Relaxed structures: amorphous Al61Si39 oxynitride with 13% N

A learned potential made each cell by melting and quenching, and set its density. DFT then relaxed only the atoms.

A cell of the glass (Al18N6O42Si12), relaxed in r2SCAN:
78
Lattice="9.854 0 0 0 9.854 0 0 0 9.854" pbc="T T T"
O 4.666 9.037 0.136
O 2.127 9.418 0.083
O 2.585 2.39 0.225
Si 9.087 1.236 0.325
O 5.834 6.432 0.401
O 5.788 2.725 0.577
Al 3.972 3.229 0.71
N 3.137 6.939 0.761
Si 3.241 8.659 0.908
O 9.162 2.685 1.013
Si 9.33 8.231 1.229
O 1.248 4.912 1.263
N 9.102 0.051 1.599
Si 1.886 6.285 1.789
Al 0.54 3.49 1.917
Al 6.61 6.333 1.867
O 0.785 7.516 1.871
O 8.112 7.323 2.085
Al 6.119 2.985 2.309
O 4.311 2.992 2.52
O 3.296 9.102 2.451
O 6.78 4.665 2.561
O 1.501 2.385 2.924
Al 8.51 0.84 3.187
O 7.19 1.969 3.153
O 2.381 6.036 3.308
O 6.01 7.307 3.323
O 9.438 3.878 3.397
Al 3.081 2.377 3.673
Al 7.901 4.431 3.932
Al 7.766 7.552 3.898
Al 2.753 9.144 4.071
O 8.412 9.135 4.24
O 3.292 0.895 4.647
Al 0.603 3.016 4.602
Si 5.056 7.02 4.644
O 9.625 1.327 4.659
Al 2.929 5.245 4.735
O 4.668 5.487 4.721
O 8.215 6.056 4.679
O 1.179 8.93 4.77
O 2.391 3.561 4.864
O 3.703 7.897 5.006
Si 9.689 9.614 5.302
O 7.246 3.885 5.508
O 6.112 7.55 5.763
O 4.92 2.466 5.929
O 9.817 4.06 5.957
O 7.206 1.266 6.322
O 2.389 5.912 6.294
Al 3.742 1.233 6.396
Si 6.454 2.692 6.35
Al 8.37 5.271 6.375
Al 3.137 7.516 6.866
N 9.248 9.218 6.876
Al 1.094 4.933 7.019
O 4.024 9.339 7.138
O 9.691 6.139 7.266
N 2.303 1.466 7.438
Si 6.099 7.129 7.377
O 7.197 6.013 7.476
Al 7.79 0.188 7.555
O 1.699 8.168 7.665
O 6.565 3.258 7.904
Al 9.82 7.751 7.859
N 4.527 6.915 8.005
O 6.48 8.712 7.986
Al 1.672 9.835 8.328
O 1.32 3.922 8.364
O 5.209 1.167 8.456
Si 5.003 9.4 8.465
Si 1.747 2.433 8.688
Si 6.426 2.113 9.043
O 0.486 1.277 9.069
N 7.734 1.092 9.169
O 9.24 8.007 9.491
O 4.051 4.64 9.634
Si 4.352 6.205 9.611

A cell of the glass (Al19N7O42Si12), relaxed in r2SCAN:
80
Lattice="9.9232 0 0 0 9.9232 0 0 0 9.9232" pbc="T T T"
N 8.01 2.591 0.11
O 7.756 7.503 0.334
O 5.257 2.322 0.49
O 1.857 1.588 0.583
O 8.335 5.043 0.608
O 0.056 9.189 0.586
Si 6.688 1.505 0.71
O 2.61 8.433 0.654
O 5.081 8.059 0.764
Al 1.476 9.866 1.207
Al 2.354 3.254 1.304
Si 8.732 3.605 1.272
O 3.179 4.826 1.445
O 5.818 5.636 1.637
Al 7.386 6.256 1.557
O 0.405 3.539 1.699
Si 3.911 8.406 1.766
Si 4.386 5.512 2.293
O 6.883 1.404 2.372
O 3.735 9.882 2.407
O 8.042 3.622 2.736
N 3.923 7.13 2.924
O 1.262 0.202 3.042
O 8.181 6.412 3.04
N 2.353 2.8 3.294
Al 0.436 3.074 3.475
Al 2.857 0.94 3.57
Si 7.455 2.356 3.63
O 4.567 4.512 3.589
O 8.502 8.931 3.671
O 9.132 1.771 3.911
Al 9.737 0.101 4.061
Si 8.504 7.426 4.194
Si 3.184 4.032 4.282
N 2.415 5.581 4.498
Si 3.438 6.99 4.563
O 0.195 7.068 4.641
O 0.109 4.25 4.72
N 6.632 2.72 5.004
Si 0.858 5.591 5.076
O 3.458 0.793 5.2
O 2.557 8.239 5.199
O 7.728 7.213 5.574
O 4.594 6.913 5.71
O 3.342 3.522 5.782
O 0.213 9.532 5.77
Al 1.069 7.962 6.168
Al 3.827 2.04 6.446
Si 6.391 3.438 6.476
O 5.832 5.009 6.683
O 0.871 6.075 6.679
Al 3.235 9.542 6.652
Si 4.993 6.351 7.194
O 4.888 9.577 7.191
O 7.832 0.939 7.264
Al 7.813 7.076 7.252
Al 9.285 9.918 7.279
O 2.699 1.232 7.519
N 5.299 2.455 7.543
O 7.735 3.499 7.491
O 2.02 8.519 7.617
Al 6.118 0.708 7.816
O 8.993 8.284 7.897
O 6.203 7.288 7.984
O 8.489 5.732 8.135
Al 0.305 5.32 8.223
O 3.73 6.473 8.211
O 0.214 1.149 8.253
Al 8.797 2.299 8.313
O 0.434 3.583 8.509
Al 1.723 2.097 8.718
Al 7.421 4.51 8.99
Al 2.472 7.453 8.995
Si 4.782 3.206 9.117
O 5.7 4.534 9.187
O 3.138 3.283 9.257
O 0.858 6.645 9.304
N 6.591 0.223 9.547
Al 9.408 7.864 9.65
Al 6.33 8.377 9.602

A cell of the glass (Al18N6O42Si12), relaxed in r2SCAN:
78
Lattice="9.854 0 0 0 9.854 0 0 0 9.854" pbc="T T T"
Al 8.267 0.715 0.128
Al 3.804 6.092 0.213
O 5.43 6.86 0.377
O 7.493 9.019 0.375
O 3.556 4.457 0.546
Al 0.706 6.377 0.684
O 0.018 8.04 0.75
Al 3.679 0.568 0.881
O 2.403 6.883 0.859
Al 5.819 8.572 0.886
O 2.117 9.466 0.941
O 6.19 3.219 1.334
O 0.075 5.122 1.634
O 4.317 8.864 1.797
O 8.508 0.843 1.918
Al 8.525 8.755 1.988
Al 2.751 8.176 2.114
N 3.948 1.79 2.3
O 6.886 8.241 2.543
O 1.542 3.065 2.566
Si 5.369 2.669 2.666
Si 0.362 4.133 2.885
O 8.833 3.27 3.077
Si 8.245 1.778 3.262
Si 2.536 2.005 3.307
O 9.633 8.599 3.332
O 1.643 0.617 3.481
O 6.61 1.883 3.469
O 5.033 3.981 3.542
O 2.357 7.422 3.56
O 5.394 6.542 3.774
Si 6.159 7.959 3.981
O 0.763 5.001 4.173
Si 0.411 9.725 4.303
O 5.207 9.167 4.419
N 8.908 0.947 4.612
Si 5.039 5.195 4.579
Al 1.934 6.177 4.616
O 2.923 2.48 4.788
O 7.286 7.773 5.136
O 3.524 5.4 5.21
O 1.094 9.158 5.678
Al 7.693 1.125 5.931
O 5.959 4.97 5.867
Al 4.813 9.581 6.031
Al 2.886 2.244 6.474
N 1.643 6.607 6.471
O 7.287 2.61 6.575
O 3.569 8.514 6.571
Al 7.246 4.289 6.748
Si 7.381 8.191 6.719
Si 1.997 8.309 6.733
O 4.351 1.242 6.844
O 8.84 5.02 6.934
N 6.626 9.771 6.86
Al 3.12 5.477 6.958
O 8.921 7.988 7.12
O 1.405 1.652 7.162
Al 9.798 6.5 7.21
O 2.959 3.781 7.46
O 6.515 7.196 7.589
Al 5.641 1.063 8.181
O 4.168 5.973 8.28
O 1.626 8.479 8.343
Si 0.987 1.844 8.701
Al 9.007 4.523 8.692
Al 5.941 6.112 8.698
O 5.04 2.736 8.831
N 7.066 4.559 8.805
O 0.163 5.952 8.924
O 0.117 3.167 9.014
O 7.186 1.806 9.19
Al 3.404 3.332 9.157
N 0.048 0.567 9.282
O 2.486 1.872 9.512
O 5.013 0.121 9.584
Si 6.4 3.197 9.606
Si 0.95 9.092 9.687

A cell of the glass (Al18N6O42Si12), relaxed in r2SCAN:
78
Lattice="9.854 0 0 0 9.854 0 0 0 9.854" pbc="T T T"
Al 0.431 2.264 0.041
Al 8.471 5.137 0.099
O 4.22 0.552 0.284
O 6.303 7.043 0.283
Si 3.194 3.969 0.574
O 6.932 4.534 0.568
O 0.97 0.416 0.737
Si 5.707 5.588 0.722
Al 1.172 6.316 1.064
O 9.273 6.143 1.415
O 9.644 2.771 1.601
O 1.754 7.807 1.6
O 3.803 2.961 1.662
O 2.138 4.814 1.665
O 7.913 8.742 1.678
Al 4.43 1.287 1.859
O 5.121 5.583 2.23
Al 1.833 9.397 2.165
O 5.996 1.026 2.489
Al 8.328 7.354 2.708
O 3.076 0.588 2.772
Al 7.36 0.121 2.873
Si 9.531 2.38 3.159
O 8.784 1.004 3.395
Al 2.067 4.125 3.352
O 7.622 5.887 3.434
O 1.309 2.478 3.641
Al 5.9 5.606 3.768
O 7.285 8.561 3.972
O 1.291 9.402 3.95
O 8.732 3.495 4.11
O 9.519 7.322 4.112
O 0.951 5.165 4.265
Al 9.062 5.376 4.382
Al 2.38 1.093 4.495
O 3.25 4.552 4.628
O 6 4.053 4.761
O 5.417 6.937 4.809
N 4.094 1.723 5.019
Si 0.594 8.336 4.978
Al 4.447 3.432 5.288
Si 6.432 8.096 5.267
Al 7.531 3.411 5.469
Al 2.069 5.554 5.737
O 1.578 7.335 5.865
O 3.332 9.17 5.855
O 5.894 9.51 5.877
Si 4.485 0.44 5.996
O 8.191 5.041 5.988
O 9.742 9.352 6.065
N 1.742 1.584 6.379
O 7.4 7.486 6.439
O 7.436 2.194 6.669
O 1.223 4.563 6.926
Si 0.723 0.506 7.058
O 4.075 3.719 7.084
Si 7.465 6.028 7.135
O 3.387 6.191 7.055
Al 2.939 8.016 7.159
O 5.963 5.451 7.405
O 4.381 1.054 7.605
Al 2.968 2.331 7.554
Al 7.697 1.025 7.899
Si 4.438 5.182 7.855
O 1.506 9.153 8.09
O 4.2 8.421 8.326
N 9.55 1.005 8.441
O 8.32 6.018 8.45
Si 1.082 4.493 8.503
Si 4.905 9.78 8.843
N 6.629 9.782 8.854
N 2.148 3.158 9.18
O 9.555 3.853 9.172
O 1.376 5.885 9.237
Si 0.355 9.432 9.302
O 9.134 8.305 9.372
N 4.324 4.995 9.571
Al 7.407 8.395 9.842

A cell of the glass (Al19N7O42Si12), relaxed in r2SCAN:
80
Lattice="9.9232 0 0 0 9.9232 0 0 0 9.9232" pbc="T T T"
O 7.513 5.478 0.065
Al 6.959 1.281 0.18
O 1.601 3.301 0.578
O 5.336 3.868 0.663
Al 4.283 0.088 0.808
Si 2.059 7.988 0.759
Al 9.422 0.106 0.853
Al 1.358 5.039 0.925
O 0.838 9 0.921
Al 6.532 8.052 1.248
O 3.451 1.485 1.326
O 8.071 8.965 1.317
O 5.132 8.845 1.733
N 6.563 1.64 1.901
Al 8.08 5.44 1.902
O 2.74 4.802 2.045
Si 5.901 3.192 2.102
O 9.872 5.087 2.091
Al 2.803 2.822 2.176
O 9.182 1.164 2.258
N 2.531 7.507 2.337
O 7.074 4.204 2.491
N 7.331 6.918 2.664
Si 3.179 6.045 3.022
Si 7.757 1.171 3.064
O 4.6 3.072 3.11
Al 8.415 8.376 3.072
O 4.676 5.958 3.402
O 1.586 3 3.492
Al 0.805 4.565 3.671
O 0.107 8.154 3.678
Si 1.608 7.693 3.773
N 7.595 9.692 4.013
Al 6.181 6.389 4.135
O 7.547 2.369 4.214
O 3.029 1.142 4.328
N 1.868 6.013 4.292
Al 4.538 2.047 4.57
O 9.496 4.28 4.911
O 2.572 8.246 5.039
O 5.201 0.452 5.069
O 5.964 7.827 5.093
Al 1.631 1.858 5.188
Si 8.667 2.834 5.234
O 6.53 5.04 5.243
Si 6.507 9.332 5.264
O 9.815 1.75 5.452
Al 3.486 9.76 5.592
O 4.386 3.057 5.971
O 1.817 3.51 6.09
Al 2.291 6.703 6.161
O 2.161 0.635 6.504
Al 0.247 4.214 6.717
Si 7.034 4.77 6.715
O 3.458 5.527 6.691
N 8.172 3.375 6.794
Si 3.304 3.927 6.766
O 6.887 9.508 6.853
O 0.79 5.838 7.156
O 7.883 6.025 7.231
O 4.122 9.217 7.287
O 1.762 7.988 7.546
O 5.94 4.57 7.979
Al 5.704 9.173 8.101
Al 2.492 9.64 8.05
Al 8.685 2.374 8.312
O 0.354 3.192 8.295
O 3.045 3.381 8.303
Si 0.799 6.966 8.398
Al 7.754 6.878 8.701
O 9.306 7.577 8.791
O 1.736 1.047 9.001
Si 1.8 2.623 9.022
O 6.415 7.872 9.25
O 5.56 0.496 9.391
O 8.61 0.909 9.361
O 7.358 2.925 9.377
Si 6.438 4.273 9.481
N 1.598 6.516 9.831
O 3.144 8.883 9.781

A cell of the glass (Al20N6O45Si12), relaxed in r2SCAN:
83
Lattice="10.0364 0 0 0 10.0364 0 0 0 10.0364" pbc="T T T"
O 8.132 3.698 0.103
Al 10.01 0.413 0.194
O 0.893 9.01 0.229
Al 9.899 3.165 0.271
O 3.713 0.401 0.353
N 5.772 4.128 0.386
O 2.924 4.528 0.424
Si 1.58 7.667 0.87
O 5.9 8.74 0.895
O 8.396 0.136 1.107
O 0.81 1.678 1.061
Si 7.191 4.697 1.125
O 7.377 6.274 1.064
Al 4.34 4.589 1.377
O 0.416 6.726 1.401
Al 4.172 9.314 1.548
Al 6.219 7.262 1.917
N 2.821 8.081 1.918
N 0.121 3.838 2.001
O 4.641 6.229 2.147
Si 0.72 2.389 2.588
Al 0.439 5.486 2.628
Si 8.238 0.638 2.749
O 7.056 4.318 2.72
O 6.948 1.562 2.752
O 4.476 3.538 2.819
Si 3.251 6.835 2.992
O 2.152 5.66 3.101
O 4.851 9.559 3.085
O 9.602 1.389 3.227
Al 6.115 2.854 3.535
O 6.737 7.014 3.592
N 2.02 2.201 3.693
O 8.227 9.453 3.8
Si 3.488 2.999 4.04
O 9.164 5.794 3.998
Al 7.402 5.345 4.195
O 4.711 1.913 4.519
O 3.596 7.369 4.479
Al 4.571 0.111 4.632
O 0.731 8.167 4.873
O 6.945 3.642 4.973
Al 6.72 7.81 5.149
Al 9.379 9.311 5.135
O 3.33 4.098 5.178
Al 1.658 1.284 5.306
O 2.879 9.997 5.266
Al 9.85 6.685 5.378
Al 2.436 8.261 5.412
O 5.73 9.19 5.702
O 6.572 6.041 5.834
O 0.125 0.612 5.974
N 8.394 7.973 6.003
O 0.864 5.581 6.102
Al 1.994 4.317 6.274
O 6.879 1.474 6.482
O 1.541 2.591 6.525
Si 7.34 3.007 6.465
O 8.913 3.103 6.677
O 2.508 7.8 7.096
Al 6.126 0.114 7.195
Al 0.031 1.993 7.338
Si 6.376 5.687 7.469
N 6.568 3.948 7.73
Si 8.311 7.952 7.724
O 2.799 4.837 7.831
O 4.607 0.294 7.927
O 5.007 6.375 7.975
Al 3.287 6.536 8.086
O 7.617 6.543 8.155
O 9.809 8.221 8.164
O 2.012 0.222 8.303
O 7.276 9.203 8.331
Al 1.467 8.581 8.426
O 3.341 2.463 8.832
Si 3.418 0.831 8.869
O 9.505 1.455 8.933
O 0.896 3.626 8.998
Si 2.494 3.808 9.101
Si 6.601 3.186 9.303
O 6.564 1.572 9.441
O 2.292 7.231 9.429
Al 6.907 9.962 10.031
